Relaxed structures from a DFT study of HNMe2 adsorbed on bare Ge(100), with buckled dimers (p(2×2))

They can include metastable forms and reference structures, such as a clean host or a free molecule. Learned potentials proposed many of the starting structures, and made any amorphous part.

A slab (C2Ge56H23N), relaxed in r2SCAN+rVV10 with the first 32 atoms held:
82
Lattice="11.3135 0 0 0 11.3135 0 0 0 31" pbc="T T F"
H 3.683 0.842 5.007
H 9.322 0.855 5
H 4.815 1.974 5.007
H 10.459 1.992 5
H 0.855 3.665 5
H 6.498 3.683 5.007
H 1.992 4.802 5
H 7.63 4.815 5.007
H 3.665 6.511 5
H 9.34 6.498 5.007
H 4.802 7.649 5
H 10.472 7.63 5.007
H 0.842 9.34 5.007
H 6.511 9.322 5
H 1.974 10.472 5.007
H 7.649 10.459 5
Ge 2.828 0 5.938
Ge 8.485 0 5.938
Ge 0 2.828 5.938
Ge 5.657 2.828 5.938
Ge 2.828 5.657 5.938
Ge 8.485 5.657 5.938
Ge 0 8.485 5.938
Ge 5.657 8.485 5.938
Ge 1.414 1.414 7.353
Ge 7.071 1.414 7.353
Ge 4.243 4.243 7.353
Ge 9.899 4.243 7.353
Ge 1.414 7.071 7.353
Ge 7.071 7.071 7.353
Ge 4.243 9.899 7.353
Ge 9.899 9.899 7.353
Ge 11.305 0.01 8.761
Ge 8.53 2.788 8.759
Ge 2.783 2.872 8.759
Ge 0.009 5.65 8.759
Ge 5.649 5.667 8.762
Ge 2.874 8.443 8.762
Ge 8.441 8.525 8.762
Ge 5.665 11.295 8.756
Ge 4.221 1.426 10.067
Ge 7.097 4.225 10.082
Ge 9.873 7.084 10.084
Ge 1.436 9.88 10.082
Ge 9.92 1.396 10.261
Ge 1.394 4.271 10.261
Ge 4.264 7.053 10.267
Ge 7.042 9.911 10.264
Ge 5.644 2.822 11.431
Ge 2.82 0.012 11.472
Ge 8.469 5.68 11.476
Ge 11.309 8.488 11.458
Ge 8.469 0.007 11.705
Ge 11.302 2.851 11.718
Ge 2.832 5.658 11.725
Ge 5.655 8.479 11.742
Ge 7.088 1.576 13.031
Ge 4.266 4.086 12.999
Ge 9.862 9.764 13.035
Ge 1.565 1.484 13.063
Ge 9.722 4.213 13.06
Ge 7.22 7.074 13.072
Ge 1.429 7.227 13.057
Ge 4.076 9.875 13.067
Ge 4.955 0.705 13.829
Ge 10.599 6.352 13.834
Ge 0.67 10.664 13.827
Ge 6.298 5.001 14.061
Ge 3.297 2.423 14.633
Ge 8.934 8.062 14.643
Ge 8.05 3.228 14.666
Ge 2.331 8.971 14.651
H 3.741 6.226 15.195
H 4.997 7.433 15.531
C 4.524 6.521 15.893
N 5.544 5.455 15.962
H 5.081 4.584 16.224
H 7.121 6.664 16.63
H 4.088 6.705 16.877
H 7.301 4.936 16.994
C 6.596 5.764 16.951
H 6.152 5.932 17.935

A slab (C2Ge56H23N), relaxed in r2SCAN+rVV10 with the first 32 atoms held:
82
Lattice="11.3135 0 0 0 11.3135 0 0 0 31" pbc="T T F"
H 3.683 0.842 5.007
H 9.322 0.855 5
H 4.815 1.974 5.007
H 10.459 1.992 5
H 0.855 3.665 5
H 6.498 3.683 5.007
H 1.992 4.802 5
H 7.63 4.815 5.007
H 3.665 6.511 5
H 9.34 6.498 5.007
H 4.802 7.649 5
H 10.472 7.63 5.007
H 0.842 9.34 5.007
H 6.511 9.322 5
H 1.974 10.472 5.007
H 7.649 10.459 5
Ge 2.828 0 5.938
Ge 8.485 0 5.938
Ge 0 2.828 5.938
Ge 5.657 2.828 5.938
Ge 2.828 5.657 5.938
Ge 8.485 5.657 5.938
Ge 0 8.485 5.938
Ge 5.657 8.485 5.938
Ge 1.414 1.414 7.353
Ge 7.071 1.414 7.353
Ge 4.243 4.243 7.353
Ge 9.899 4.243 7.353
Ge 1.414 7.071 7.353
Ge 7.071 7.071 7.353
Ge 4.243 9.899 7.353
Ge 9.899 9.899 7.353
Ge 11.303 0.01 8.761
Ge 8.527 2.785 8.758
Ge 2.785 2.871 8.763
Ge 0.016 5.648 8.757
Ge 5.648 5.665 8.761
Ge 2.872 8.439 8.758
Ge 8.442 8.529 8.763
Ge 5.664 11.305 8.759
Ge 4.231 1.441 10.084
Ge 7.093 4.22 10.079
Ge 9.888 7.09 10.074
Ge 1.438 9.879 10.075
Ge 9.916 1.396 10.262
Ge 1.39 4.263 10.268
Ge 4.259 7.048 10.263
Ge 7.048 9.925 10.264
Ge 8.492 5.665 11.443
Ge 2.828 0.001 11.458
Ge 5.64 2.849 11.468
Ge 11.311 8.496 11.464
Ge 8.467 0.021 11.725
Ge 11.293 2.84 11.726
Ge 2.825 5.654 11.729
Ge 5.657 8.482 11.714
Ge 1.552 1.439 13.043
Ge 4.233 4.093 13.047
Ge 7.226 7.056 12.994
Ge 7.088 1.598 13.064
Ge 9.71 4.214 13.067
Ge 1.428 7.224 13.058
Ge 9.852 9.756 13.054
Ge 4.088 9.868 13.052
Ge 4.952 0.701 13.82
Ge 10.592 6.355 13.828
Ge 0.679 10.62 13.852
Ge 6.259 5.06 14.079
Ge 3.262 2.377 14.629
Ge 8.896 8.039 14.617
Ge 8.027 3.273 14.709
Ge 2.379 8.931 14.657
H 3.59 5.904 15.522
H 5.694 6.965 15.642
N 5.661 5.979 15.899
C 4.285 5.656 16.324
H 4.219 4.588 16.529
H 7.625 6.07 16.648
C 6.637 5.759 16.986
H 6.659 4.698 17.226
H 4.023 6.224 17.219
H 6.353 6.336 17.869
